Relaxed structures from a DFT study of interstitial C at the Σ5 (310)[001] symmetric tilt grain boundary in L12 Al3Sc

They can include metastable forms and reference structures, such as a clean host or a free molecule. Learned potentials proposed many of the starting structures, and made any amorphous part.

A slab (Al132CSc44), relaxed in r2SCAN with the first 24 atoms held:
177
Lattice="8.1732 0 0 4.0866 12.923 0 0 0 42.1" pbc="T T F"
Al 3.065 2.261 19.645
Al 7.152 2.261 19.645
Al 3.065 8.894 19.55
Al 7.152 8.894 19.55
Sc 5.108 10.706 20.662
Sc 9.195 10.706 20.662
Al 7.152 12.741 20.888
Al 11.238 12.741 20.888
Sc 5.108 3.992 20.997
Sc 9.195 3.992 20.997
Al 3.065 6.126 21.046
Al 7.152 6.126 21.046
Al 3.065 8.679 22.084
Al 7.152 8.679 22.084
Al 3.065 2.187 22.296
Al 7.152 2.187 22.296
Al 5.108 6.667 22.637
Al 9.195 6.667 22.637
Al 1.022 0.276 22.675
Al 5.108 0.276 22.675
Al 3.065 4.716 23.289
Al 7.152 4.716 23.289
Sc 7.152 11.261 23.374
Sc 11.238 11.261 23.374
Al 5.109 6.718 6.505
Al 9.196 6.735 6.497
Sc 3.122 8.905 6.61
Sc 7.095 8.904 6.609
Al 9.194 10.658 7.417
Al 5.109 10.96 7.42
Al 5.111 4.292 7.48
Al 9.192 4.292 7.493
Al 7.194 12.52 8.016
C 9.194 12.526 8.036
Al 11.193 12.518 8.014
Al 3.064 6.309 8.174
Al 7.156 6.308 8.174
Sc 1.018 1.597 8.595
Sc 5.112 1.677 8.697
Al 5.107 8.286 8.761
Al 9.194 8.252 8.772
Al 3.039 3.664 9.301
Al 7.176 3.666 9.302
Al 7.121 10.014 9.383
Al 11.272 10.015 9.384
Al 5.108 11.95 10.045
Al 9.195 11.968 10.028
Sc 5.109 5.601 10.134
Sc 9.196 5.629 10.148
Al 3.037 1.033 10.639
Al 7.18 1.03 10.64
Al 3.074 7.529 10.74
Al 7.147 7.53 10.74
Al 1.023 2.975 11.288
Al 5.109 2.988 11.322
Sc 9.197 9.425 11.438
Sc 5.11 9.409 11.472
Al 3.064 4.897 12.015
Al 7.155 4.898 12.016
Al 7.15 11.377 11.954
Al 11.242 11.376 11.954
Sc 1.022 0.379 12.61
Sc 5.109 0.39 12.587
Al 5.11 6.841 12.705
Al 9.196 6.848 12.706
Al 3.063 2.328 13.263
Al 7.155 2.328 13.263
Al 3.063 8.792 13.357
Al 7.154 8.791 13.356
Sc 5.109 4.263 13.97
Sc 9.196 4.259 13.966
Al 5.11 10.736 13.975
Al 9.198 10.745 13.955
Al 3.064 6.203 14.623
Al 7.155 6.202 14.624
Al 7.153 12.669 14.566
Al 11.239 12.669 14.566
Al 1.022 1.682 15.21
Al 5.108 1.681 15.205
Sc 5.11 8.147 15.291
Sc 9.196 8.155 15.287
Al 3.064 3.633 15.899
Al 7.154 3.633 15.899
Al 7.15 10.091 15.926
Al 11.242 10.091 15.927
Sc 5.109 12.042 16.528
Sc 9.196 12.04 16.521
Al 5.109 5.57 16.609
Al 9.196 5.569 16.606
Al 3.066 1.031 17.147
Al 7.151 1.032 17.147
Al 3.066 7.463 17.227
Al 7.151 7.463 17.227
Sc 1.022 2.967 17.765
Sc 5.108 2.968 17.763
Al 5.109 9.495 17.878
Al 9.196 9.497 17.876
Al 7.153 11.413 18.506
Al 11.239 11.413 18.505
Al 3.065 4.866 18.622
Al 7.153 4.866 18.622
Al 1.022 0.452 19.175
Al 5.109 0.454 19.174
Sc 5.109 6.909 19.227
Sc 9.195 6.909 19.224
Al 1.021 2.923 23.929
Al 5.107 2.923 23.929
Al 5.109 9.308 23.864
Al 9.196 9.308 23.864
Sc 3.065 7.354 24.644
Sc 7.151 7.353 24.644
Al 3.064 0.915 24.686
Al 7.151 0.915 24.686
Al 5.108 5.429 25.287
Al 9.194 5.429 25.287
Al 5.109 11.903 25.281
Al 9.196 11.903 25.281
Al 7.152 9.945 25.919
Al 11.239 9.945 25.919
Sc 3.063 3.515 25.958
Sc 7.15 3.515 25.958
Al 1.021 1.564 26.587
Al 5.107 1.564 26.587
Al 5.108 8.012 26.575
Al 9.195 8.012 26.575
Al 3.063 6.079 27.248
Al 7.15 6.079 27.248
Sc 7.152 12.541 27.221
Sc 11.239 12.541 27.221
Al 5.107 4.146 27.903
Al 9.194 4.146 27.903
Al 5.108 10.597 27.869
Al 9.195 10.597 27.869
Al 3.064 2.207 28.544
Al 7.151 2.207 28.544
Sc 3.065 8.654 28.533
Sc 7.152 8.654 28.533
Al 1.022 0.276 29.169
Al 5.109 0.276 29.169
Al 5.108 6.726 29.18
Al 9.194 6.726 29.18
Al 7.152 11.249 29.812
Al 11.239 11.249 29.812
Sc 3.064 4.79 29.866
Sc 7.151 4.79 29.866
Al 1.022 2.849 30.498
Al 5.109 2.849 30.498
Al 5.108 9.301 30.469
Al 9.195 9.3 30.469
Sc 3.065 0.906 31.114
Sc 7.152 0.906 31.114
Al 3.065 7.375 31.181
Al 7.151 7.375 31.181
Al 5.109 11.906 31.743
Al 9.196 11.906 31.743
Al 5.108 5.421 31.834
Al 9.195 5.421 31.834
Sc 7.152 9.973 32.369
Sc 11.239 9.973 32.369
Al 3.064 3.47 32.478
Al 7.151 3.47 32.478
Al 1.022 1.519 33.117
Al 5.109 1.519 33.117
Al 5.107 8.033 33.09
Al 9.194 8.033 33.09
Sc 3.064 6.075 33.779
Sc 7.151 6.075 33.779
Al 7.152 12.476 33.857
Al 11.239 12.476 33.857
Al 5.108 4.101 34.296
Al 9.195 4.101 34.296
Al 5.111 10.724 34.255
Al 9.197 10.724 34.255
Sc 3.064 2.187 35.084
Sc 7.151 2.187 35.084
Al 1.02 0.212 35.593
Al 5.106 0.212 35.593
